Relaxed structures from a DFT study of a free-standing (110) film of 8 cation layers cut from polar orthorhombic (Pca21) HfO2; polar axis c, with 3 H2O taken up on each face per 36 Å² cell

They can include metastable forms, forms that only their symmetry keeps from distorting, and reference structures, such as a clean host or a free molecule. Many lattices were held, and may come from another functional. Learned potentials proposed many of the starting structures, and made any amorphous part.

A film (12 H, 16 Hf and 38 O atoms), relaxed in r2SCAN+rVV10:
66
Lattice="5.0381 0 0 0 7.2419 0 0 0 31.7" pbc="T T F"
H 1.091 7.125 6.99
H 2.211 2.919 7.116
H 0.294 1.948 7.663
O 0.786 0.344 7.773
O 0.106 2.925 7.777
H 4.119 3.014 7.833
O 2.651 3.023 7.964
H 4.292 5.311 8.534
H 3.138 1.382 8.646
O 4.963 5.242 9.225
O 3.16 0.701 9.344
Hf 1.31 3.539 9.533
O 2.38 5.343 9.624
Hf 1.252 7.038 9.694
O 0.614 1.72 10.196
O 3.084 3.175 10.612
Hf 3.735 5.159 11.159
Hf 3.812 1.428 11.281
O 5.033 6.807 11.403
O 0.515 4.084 11.457
O 2.525 7.023 11.54
O 5.037 1.746 12.936
O 3.031 4.621 12.961
O 2.516 1.897 13.062
Hf 1.256 0.048 13.184
Hf 1.228 3.554 13.295
O 0.528 5.495 13.807
O 3.06 6.987 14.269
Hf 3.757 1.692 14.771
Hf 3.757 5.19 14.899
O 5.014 3.366 15.019
O 0.543 0.632 15.111
O 2.493 3.496 15.148
O 3.062 1.144 16.59
O 5.012 5.521 16.553
O 2.495 5.651 16.681
Hf 1.237 3.827 16.802
Hf 1.238 0.084 16.93
O 0.54 2.03 17.431
O 3.048 3.523 17.893
Hf 3.747 5.463 18.405
Hf 3.775 1.727 18.517
O 5.035 7.12 18.638
O 0.512 4.397 18.74
O 2.518 0.029 18.766
O 0.005 1.995 20.162
O 3.035 4.933 20.244
O 2.513 2.21 20.297
Hf 1.292 0.348 20.42
Hf 1.216 3.859 20.542
O 0.564 5.842 21.088
O 3.133 0.055 21.504
Hf 3.771 1.98 22.007
O 4.898 3.675 22.076
Hf 3.829 5.479 22.168
O 0.641 1.075 22.357
O 2.443 3.776 22.477
H 0.619 0.394 23.055
H 1.774 3.706 23.169
O 0.132 5.995 23.736
O 3.307 1.433 23.928
H 1.601 6.005 23.868
O 2.626 6.093 23.925
H 2.815 7.07 24.037
H 4.731 6.096 24.584
H 3.631 1.883 24.71
